Relaxed structures: Fm-3m Ir(111) on Pm-3n V3Ge(110)

10 cells of Ir(111) on 2 of V3Ge(110), with [1-21] along [001]; the film is strained by +0.8% and −1.3% in the plane and +0.3% along its normal. The learned potential PET-MAD placed the film on the substrate, for up to three pairs of terminations. DFT then relaxed up to 6 Å on each side of the interface, with the rest of the substrate held and the rest of the film rigid, and the same atoms of each slab alone.

The interface (Ge16Ir60V48), relaxed in r2SCAN+rVV10:
124
Lattice="4.7298 0 0 0 13.3779 0 0 0 38.4" pbc="T T F"
Ge 2.365 3.379 6.63
Ge 0.001 6.644 6.627
Ge 2.365 10.068 6.63
Ge 0.001 13.333 6.627
V 4.729 4.091 7.305
V 2.365 5.938 7.309
V 4.729 10.78 7.305
V 2.365 12.627 7.309
V 1.182 1.668 8.181
V 3.55 1.668 8.18
V 1.182 8.357 8.181
V 3.55 8.357 8.18
V 2.365 4.26 9.008
V 0.001 5.767 9.007
V 2.365 10.949 9.008
V 0.001 12.456 9.007
Ge 2.365 0.009 9.838
Ge 0 3.33 9.837
Ge 2.365 6.698 9.838
Ge 0 10.019 9.837
V 0.001 0.84 10.647
V 2.366 2.503 10.647
V 0.001 7.529 10.647
V 2.366 9.192 10.647
V 1.182 5.015 11.492
V 3.551 5.015 11.492
V 1.182 11.704 11.492
V 3.551 11.704 11.492
V 2.365 0.836 12.322
V 0 2.508 12.322
V 2.365 7.525 12.322
V 0 9.197 12.322
Ge 0 0 13.158
Ge 2.365 3.345 13.158
Ge 0 6.689 13.158
Ge 2.365 10.033 13.158
V 0.003 4.195 13.975
V 2.363 5.87 13.996
V 4.728 10.852 13.996
V 2.367 12.527 13.975
V 1.18 1.677 14.796
V 3.545 1.668 14.796
V 1.182 8.359 14.818
V 3.547 8.363 14.818
V 2.363 4.24 15.664
V 0.005 5.92 15.675
V 2.37 10.802 15.674
V 4.729 12.483 15.664
Ge 4.723 3.429 16.426
Ge 2.358 13.293 16.426
Ge 2.373 6.738 16.494
Ge 0.008 9.985 16.493
V 4.701 0.885 17.259
V 2.336 2.459 17.26
V 0.007 7.509 17.413
V 2.372 9.214 17.414
V 1.168 5.173 18.248
V 3.533 11.55 18.248
V 3.576 5.156 18.27
V 1.212 11.567 18.27
V 2.324 0.647 18.837
V 4.688 2.698 18.837
V 2.333 7.455 19.027
V 4.699 9.268 19.028
Ir 4.727 0.071 19.616
Ir 2.361 3.273 19.616
Ir 0.06 7.299 20.413
Ir 2.429 9.42 20.417
Ir 0.075 4.62 20.572
Ir 2.442 12.101 20.571
Ir 2.479 5.812 20.705
Ir 0.117 10.91 20.705
Ir 2.686 1.173 21.131
Ir 0.321 2.17 21.131
Ir 1.671 7.703 22.72
Ir 4.036 9.019 22.724
Ir 4.034 6.334 22.877
Ir 1.669 10.387 22.879
Ir 1.666 4.984 23.039
Ir 4.032 11.738 23.039
Ir 4.054 3.663 23.074
Ir 1.689 13.058 23.073
Ir 4.096 0.967 23.212
Ir 1.731 2.377 23.212
Ir 3.245 7.704 25.096
Ir 0.881 9.018 25.096
Ir 3.242 5.048 25.218
Ir 0.882 6.379 25.165
Ir 3.247 10.342 25.165
Ir 0.878 11.673 25.218
Ir 0.918 0.993 25.308
Ir 3.283 2.35 25.308
Ir 0.873 3.713 25.279
Ir 3.238 13.008 25.279
Ir 2.461 1.003 27.44
Ir 0.096 2.341 27.44
Ir 2.461 3.679 27.44
Ir 0.096 5.017 27.44
Ir 2.461 6.354 27.44
Ir 0.096 7.692 27.44
Ir 2.461 9.03 27.44
Ir 0.096 10.368 27.44
Ir 2.461 11.706 27.44
Ir 0.096 13.043 27.44
Ir 4.03 1.002 29.642
Ir 1.665 2.34 29.642
Ir 4.03 3.678 29.642
Ir 1.665 5.015 29.642
Ir 4.03 6.353 29.642
Ir 1.665 7.691 29.642
Ir 4.03 9.029 29.642
Ir 1.665 10.367 29.642
Ir 4.03 11.704 29.642
Ir 1.665 13.042 29.642
Ir 0.864 1 31.808
Ir 3.229 2.337 31.808
Ir 0.864 3.675 31.808
Ir 3.229 5.013 31.808
Ir 0.864 6.351 31.808
Ir 3.229 7.688 31.808
Ir 0.864 9.026 31.808
Ir 3.229 10.364 31.808
Ir 0.864 11.702 31.808
Ir 3.229 13.04 31.808

The strained slab of Fm-3m Ir(111) alone (Ir60), relaxed in r2SCAN+rVV10:
60
Lattice="4.7298 0 0 0 13.3779 0 0 0 24" pbc="T T F"
Ir 2.476 1.004 6.519
Ir 0.111 2.341 6.519
Ir 2.476 3.679 6.519
Ir 0.111 5.017 6.519
Ir 2.476 6.355 6.519
Ir 0.111 7.692 6.519
Ir 2.476 9.03 6.519
Ir 0.111 10.368 6.519
Ir 2.476 11.706 6.519
Ir 0.111 13.043 6.519
Ir 4.048 1.004 8.691
Ir 1.683 2.341 8.691
Ir 4.048 3.679 8.691
Ir 1.683 5.017 8.691
Ir 4.048 6.355 8.691
Ir 1.683 7.692 8.691
Ir 4.048 9.03 8.691
Ir 1.683 10.368 8.691
Ir 4.048 11.706 8.691
Ir 1.683 13.044 8.691
Ir 0.882 1.004 10.897
Ir 3.247 2.341 10.897
Ir 0.882 3.679 10.897
Ir 3.247 5.017 10.897
Ir 0.882 6.355 10.897
Ir 3.247 7.693 10.897
Ir 0.882 9.03 10.897
Ir 3.247 10.368 10.897
Ir 0.882 11.706 10.897
Ir 3.247 13.044 10.897
Ir 2.455 1.005 13.12
Ir 0.09 2.343 13.12
Ir 2.455 3.68 13.12
Ir 0.09 5.018 13.12
Ir 2.455 6.356 13.12
Ir 0.09 7.694 13.12
Ir 2.455 9.032 13.12
Ir 0.09 10.369 13.12
Ir 2.455 11.707 13.12
Ir 0.09 13.045 13.12
Ir 4.024 1.004 15.322
Ir 1.659 2.341 15.322
Ir 4.024 3.679 15.322
Ir 1.659 5.017 15.322
Ir 4.024 6.355 15.322
Ir 1.659 7.692 15.322
Ir 4.024 9.03 15.322
Ir 1.659 10.368 15.322
Ir 4.024 11.706 15.322
Ir 1.659 13.044 15.322
Ir 0.859 1.001 17.488
Ir 3.224 2.339 17.488
Ir 0.859 3.677 17.488
Ir 3.224 5.014 17.488
Ir 0.859 6.352 17.488
Ir 3.224 7.69 17.488
Ir 0.859 9.028 17.488
Ir 3.224 10.366 17.488
Ir 0.859 11.703 17.488
Ir 3.224 13.041 17.488

The interface (Ge16Ir60V48), relaxed in r2SCAN+rVV10:
124
Lattice="4.7298 0 0 0 13.3779 0 0 0 40.32" pbc="T T F"
Ge 0.001 6.681 7.406
Ge 0.001 13.369 7.406
V 0.002 4.163 8.211
V 2.366 6.06 8.168
V 0.002 10.852 8.211
V 2.366 12.749 8.168
V 1.167 1.654 9.057
V 3.561 1.657 9.052
V 1.167 8.343 9.057
V 3.561 8.346 9.052
V 2.363 4.243 9.653
V 2.363 10.932 9.653
V 4.729 5.768 9.795
V 4.729 12.457 9.795
Ge 4.728 3.354 10.681
Ge 2.365 6.678 10.689
Ge 4.728 10.043 10.681
Ge 2.365 13.367 10.689
V 2.364 2.538 11.429
V 2.364 9.227 11.429
V 0 0.855 11.458
V 0 7.543 11.458
V 1.181 5.018 12.32
V 3.551 5.018 12.321
V 1.181 11.707 12.32
V 3.551 11.707 12.321
V 2.365 0.836 13.135
V 0 2.508 13.135
V 2.365 7.525 13.135
V 0 9.197 13.135
Ge 0 0 13.972
Ge 2.365 3.345 13.972
Ge 0 6.689 13.972
Ge 2.365 10.033 13.972
V 0 4.181 14.808
V 2.365 5.853 14.808
V 0 10.87 14.808
V 2.365 12.542 14.808
V 1.193 1.667 15.629
V 3.576 1.681 15.637
V 1.151 8.372 15.627
V 3.537 8.357 15.621
V 2.339 10.888 16.447
V 2.388 4.197 16.455
V 4.721 5.872 16.496
V 0.008 12.568 16.498
Ge 0.036 3.43 17.297
Ge 4.692 10.128 17.294
Ge 2.354 6.638 17.354
Ge 2.379 13.326 17.371
V 0.001 0.985 17.977
V 2.358 2.436 17.973
V 4.729 7.677 17.959
V 2.369 9.128 17.955
V 1.06 5.14 19.212
V 3.682 11.84 19.254
V 3.794 6.286 19.739
V 0.528 2.506 19.84
V 1.775 7.669 19.818
V 4.207 9.19 19.815
V 0.954 12.992 19.77
V 2.972 0.995 19.854
Ge 3.021 3.791 19.94
Ge 1.703 10.475 19.917
Ir 1.126 6.406 21.768
Ir 3.493 7.779 21.821
Ir 3.583 13.066 21.805
Ir 1.229 1.081 21.853
Ir 1.179 3.8 21.884
Ir 1.09 9.063 21.938
Ir 3.533 10.457 21.877
Ir 3.611 2.402 21.956
Ir 3.542 5.125 22.011
Ir 1.185 11.777 22.004
Ir 2.737 1.069 24.151
Ir 0.38 2.409 24.169
Ir 2.717 3.735 24.176
Ir 0.348 5.08 24.174
Ir 2.707 6.415 24.163
Ir 0.36 7.755 24.154
Ir 2.72 9.1 24.153
Ir 0.334 10.44 24.18
Ir 2.724 11.785 24.168
Ir 0.363 13.112 24.152
Ir 4.297 1.069 26.364
Ir 1.929 2.404 26.374
Ir 4.291 3.746 26.374
Ir 1.925 5.086 26.371
Ir 4.289 6.422 26.362
Ir 1.928 7.76 26.36
Ir 4.291 9.089 26.365
Ir 1.926 10.434 26.362
Ir 4.292 11.772 26.372
Ir 1.93 13.111 26.369
Ir 1.134 1.07 28.587
Ir 3.499 2.408 28.587
Ir 1.134 3.745 28.587
Ir 3.499 5.083 28.587
Ir 1.134 6.421 28.587
Ir 3.499 7.759 28.587
Ir 1.134 9.097 28.587
Ir 3.499 10.434 28.587
Ir 1.134 11.772 28.587
Ir 3.499 13.11 28.587
Ir 2.704 1.069 30.789
Ir 0.339 2.406 30.789
Ir 2.704 3.744 30.789
Ir 0.339 5.082 30.789
Ir 2.704 6.42 30.789
Ir 0.339 7.758 30.789
Ir 2.704 9.095 30.789
Ir 0.339 10.433 30.789
Ir 2.704 11.771 30.789
Ir 0.339 13.109 30.789
Ir 4.268 1.066 32.955
Ir 1.903 2.404 32.955
Ir 4.268 3.742 32.955
Ir 1.903 5.079 32.955
Ir 4.268 6.417 32.955
Ir 1.903 7.755 32.955
Ir 4.268 9.093 32.955
Ir 1.903 10.431 32.955
Ir 4.268 11.768 32.955
Ir 1.903 13.106 32.955
